Crystal record: Li8PoTe3 (Pm-3m)

This crystal was modelled from Li2Po (Fm-3m; itself a constructed crystal) by replacing 75% of the Po by Te in an ordered pattern.

Method
The geometry is from r2SCAN (our DFT code, 600 eV cutoff) under symmetry constraints. Values from the hybrid HSE06 (VASP) and PBEsol (our DFT code) follow a separate relaxation.

Computing times, on virtual CPUs of a shared AMD EPYC server
Method | k-points | One run
r2SCAN (our DFT code) | 4×4×4 | 26 s on 1 CPU
PBEsol (our DFT code) | 4×4×4 | 20 s on 1 CPU
r2SCAN+rVV10 (VASP) | 4×4×4 | not given
DSH (our DFT code) | 2×2×2 | 66 s on 1 CPU
HSE06 (VASP) | 3×3×3 | not given
One run is the wall time to compute the 12-atom cell from scratch, at fixed geometry with those k-points, plus any analysis of its bands, orbitals and charges, which differs between methods. One run of DSH (our DFT code) leaves out the run for its permittivity. Semilocal runs correct the energies, forces and stresses of HSE06 (VASP) for a coarse k-mesh, and a single run's time leaves them out.

Spin-orbit coupling is left out of the properties listed below, though the crystal holds Te. Spin-orbit coupling splits the 6p bands of Po by 2 eV or more, so the gaps, masses and densities of states of a method without it are rough. The HSE06 k-mesh is coarse, which can put its gap about 0.05 eV off.

Structure
The crystal is cubic (Pm-3m). Its primitive cell in POSCAR format:
Li8PoTe3
1.0
-6.5606 0 0
0 0 -6.5606
0 -6.5606 0
Li Te Po
8 3 1
Direct
0.7528 0.7528 0.7472
0.7528 0.2472 0.2528
0.2472 0.7528 0.2528
0.2472 0.2472 0.7472
0.2472 0.2472 0.2528
0.2472 0.7528 0.7472
0.7528 0.2472 0.7472
0.7528 0.7528 0.2528
0 0 0
0 0.5 0.5
0.5 0 0.5
0.5 0.5 0

Li has 1 Po at 2.87 and 3 Te at 2.83 Å.

Properties
Property | r2SCAN | HSE06 | PBEsol
Band gap (eV) | 2.65 | 2.87 | 2.06
Formation energy (eV/atom) | −1.149 | −1.128 | −0.982
Volume per atom (Å³) | 23.53 | 23.19 | 22.81
Mean static permittivity | 8.3 | n/a | 8.6
Bulk modulus (GPa) | n/a | n/a | 26
Harmonic-mean electron mass (m_e) | 0.337 | n/a | 0.331

In r2SCAN the gap is direct in this ordered cell; the valence edge is mainly Te p and Po p.

Stability
At 0 K, r2SCAN finds no imaginary vibration at the zone centre.